Relaxed structures from a DFT study of the etch step (*O)2SiF2 + CF2(g) → (*O)SiF2-CF2-*O (CF2 inserting into the Si-O back bond; once the site has reacted with 1 HF) on α-cristobalite SiO2(101) with 4.9 F per nm²

They can include metastable forms, forms that only their symmetry keeps from distorting, and reference structures, such as a clean host or a free molecule. Many lattices were held, and may come from another functional. Learned potentials proposed many of the starting structures, and made any amorphous part.

A slab (1 C, 11 F, 9 H, 56 O and 32 Si atoms), relaxed in r2SCAN+rVV10 with the first 40 atoms held:
109
Lattice="12.8567 0 0 -2.0524 12.6918 0 0 0 25" pbc="T T F"
H 7.08 2.814 6
H 3.353 5.987 6
H -0.375 9.16 6
H 8.755 12.333 6
H 1.73 0.184 6.474
H 10.859 3.357 6.474
H 7.132 6.53 6.474
H 3.405 9.703 6.474
O 5.86 1.102 7.332
O 2.133 4.275 7.332
O 11.262 7.448 7.332
O 7.535 10.621 7.332
Si 6.589 2.542 7.355
Si 2.862 5.715 7.355
Si -0.866 8.888 7.355
Si 8.264 12.061 7.355
Si 2.254 0.295 7.843
O 9.267 0.518 7.774
Si 11.383 3.467 7.843
O 5.539 3.691 7.774
Si 7.656 6.64 7.843
O 1.812 6.864 7.774
Si 3.929 9.813 7.843
O 10.941 10.037 7.774
O 0 2.816 7.898
O 9.129 5.989 7.898
O 5.402 9.162 7.898
O 1.675 12.335 7.898
Si 5.232 0.017 8.345
O 2.383 1.84 8.29
Si 1.505 3.19 8.345
O 11.512 5.013 8.29
Si 10.634 6.363 8.345
O 7.785 8.186 8.29
Si 6.907 9.536 8.345
O 4.058 11.358 8.29
O 7.806 2.577 8.414
O 4.078 5.75 8.414
O 0.351 8.923 8.414
O 9.481 12.096 8.414
Si 9.102 1.717 8.843
Si 1.65 8.065 8.848
Si 10.776 11.237 8.844
O 10.408 2.671 8.871
Si 5.377 4.891 8.852
O 6.682 5.844 8.867
O 2.952 9.023 8.865
O -0.774 12.194 8.868
O 1.522 3.874 9.802
O 10.675 7.015 9.824
O 7.008 10.159 9.824
O 5.217 0.622 9.857
O 8.893 1.117 10.335
O 5.195 4.288 10.342
O 1.464 7.477 10.338
O 10.558 10.646 10.325
Si 1.051 3.639 11.321
O 9.371 5.328 11.303
Si 10.116 6.763 11.316
O 5.71 8.407 11.295
Si 6.378 9.88 11.287
Si 4.647 0.414 11.353
O 0.462 2.143 11.417
O 1.868 11.681 11.469
H 5.364 11.869 11.452
O 11.141 0.704 11.648
O 5.195 10.929 11.573
Si 9.657 1.314 11.747
O -0.065 4.723 11.739
O 9.074 7.925 11.72
O 3.617 1.584 11.771
Si 5.827 4.436 11.83
Si 2.077 7.64 11.829
O -0.21 10.082 11.826
Si -1.662 10.785 11.803
O 7.306 3.785 11.881
O 3.551 6.988 11.895
O 9.736 2.87 12.166
O -1.448 12.336 12.214
O 5.981 0.535 12.319
Si 12.598 0.996 12.271
O 2.328 3.822 12.284
Si 8.812 4.185 12.286
O 5.945 5.985 12.255
Si 5.07 7.334 12.305
O 2.202 9.192 12.257
O 11.332 6.794 12.377
O 7.572 9.973 12.377
Si 1.259 10.488 12.363
Si 3.496 2.837 12.795
Si -0.226 5.94 12.796
O 1.088 6.864 12.837
Si 8.881 9.128 12.785
O 10.187 10.071 12.835
O 8.851 0.464 12.862
O 4.888 3.636 12.867
C 6.14 0.22 13.644
F 12.45 1.473 13.764
F 8.875 4.727 13.759
F 5.119 7.915 13.766
F 1.121 10.96 13.855
F 3.754 11.607 13.868
Si 7.931 0.586 14.168
F 3.074 2.343 14.22
F -0.446 5.352 14.233
F 8.675 8.529 14.219
F 5.255 0.95 14.393
F 7.991 2.052 14.731
F 6.338 12.268 15.27

A slab (1 C, 11 F, 9 H, 56 O and 32 Si atoms), relaxed in r2SCAN+rVV10 with the first 40 atoms held:
109
Lattice="12.8567 0 0 -2.0524 12.6918 0 0 0 25" pbc="T T F"
H 7.08 2.814 6
H 3.353 5.987 6
H -0.375 9.16 6
H 8.755 12.333 6
H 1.73 0.184 6.474
H 10.859 3.357 6.474
H 7.132 6.53 6.474
H 3.405 9.703 6.474
O 5.86 1.102 7.332
O 2.133 4.275 7.332
O 11.262 7.448 7.332
O 7.535 10.621 7.332
Si 6.589 2.542 7.355
Si 2.862 5.715 7.355
Si -0.866 8.888 7.355
Si 8.264 12.061 7.355
Si 2.254 0.294 7.843
O 9.266 0.518 7.774
Si 11.383 3.467 7.843
O 5.539 3.691 7.774
Si 7.656 6.64 7.843
O 1.812 6.864 7.774
Si 3.929 9.813 7.843
O 10.942 10.037 7.774
O 0 2.816 7.898
O 9.129 5.989 7.898
O 5.402 9.162 7.898
O 1.675 12.335 7.898
Si 5.232 0.017 8.345
O 2.383 1.84 8.29
Si 1.505 3.19 8.345
O 11.512 5.013 8.29
Si 10.634 6.363 8.345
O 7.785 8.186 8.29
Si 6.907 9.536 8.345
O 4.058 11.358 8.29
O 7.806 2.577 8.414
O 4.078 5.75 8.414
O 0.351 8.923 8.414
O 9.48 12.096 8.414
Si 9.107 1.721 8.838
Si 5.377 4.893 8.846
Si 1.65 8.065 8.846
Si 10.778 11.238 8.845
O 10.409 2.676 8.869
O 6.682 5.844 8.868
O 2.954 9.019 8.866
O -0.775 12.194 8.866
O 1.52 3.85 9.818
O 10.65 7.004 9.83
O 6.977 10.139 9.834
O 5.267 0.602 9.869
O 8.921 1.122 10.326
O 5.165 4.297 10.329
O 1.441 7.471 10.33
O 10.567 10.65 10.33
Si 4.542 0.39 11.299
O 0.213 2.18 11.332
Si 0.937 3.625 11.303
O 9.25 5.384 11.321
Si 10.042 6.795 11.31
O 5.578 8.44 11.294
Si 6.285 9.897 11.278
O 1.705 11.671 11.262
O 5.132 11 11.51
H 5.427 11.92 11.505
O 3.519 1.618 11.564
O -0.117 4.788 11.671
O 9.03 7.998 11.672
Si 9.539 1.367 11.797
Si 5.744 4.45 11.832
Si 2.007 7.664 11.834
Si -1.738 10.835 11.838
O 10.986 0.681 11.923
O 7.219 3.802 11.928
O 3.466 6.991 11.962
O -0.304 10.109 11.988
O 9.664 2.927 12.168
O 2.14 9.23 12.208
O -1.524 12.398 12.198
Si 12.504 1.044 12.319
Si 8.722 4.23 12.311
O 5.86 6.001 12.261
Si 4.991 7.355 12.328
Si 1.216 10.538 12.302
O 2.148 3.699 12.368
O 11.236 6.802 12.396
O 7.451 9.973 12.398
O 5.594 0.419 12.535
O 8.475 0.546 12.722
Si 3.411 2.761 12.711
O 4.756 3.636 12.814
Si -0.3 5.962 12.772
O 0.987 6.923 12.835
Si 8.792 9.164 12.771
O 10.057 10.16 12.839
F 12.57 1.582 13.794
F 8.798 4.765 13.785
F 5.082 7.938 13.785
F 1.318 11.154 13.751
Si 6.172 0.019 13.981
C 7.973 0.649 13.991
F 3.165 2.077 14.1
F -0.495 5.318 14.188
F 8.619 8.513 14.186
F 4.103 11.166 14.241
F 8.015 1.963 14.394
F 6.727 12.664 14.848
F 5.392 0.732 15.135
